Relaxed structures: AgAl with In on 2 of 10 Al sites

The cell and atoms relaxed within their starting symmetry. The learned potential PET-MAD chose the sites of any additives.

The crystal (Ag10Al8In2), relaxed in r2SCAN:
{"group": "P-1", "cell": {"a": 5.125, "b": 7.978, "c": 9.652, "alpha": 103.78, "beta": 100.48, "gamma": 108.7}, "sites": [["Ag", "2i", 0.0089, 0.7465, 0.3672], ["Ag", "2i", 0.1781, 0.1502, 0.3714], ["Ag", "2i", 0.197, 0.6453, 0.6283], ["Ag", "2i", 0.3986, 0.0585, 0.6268], ["Ag", "2i", 0.4075, 0.5486, 0.3693], ["Al", "2i", 0.0144, 0.2718, 0.1295], ["Al", "2i", 0.2032, 0.6437, 0.1251], ["Al", "2i", 0.2057, 0.1678, 0.8711], ["Al", "2i", 0.3918, 0.5438, 0.8747], ["In", "2i", 0.3879, 0.0504, 0.1283]]}
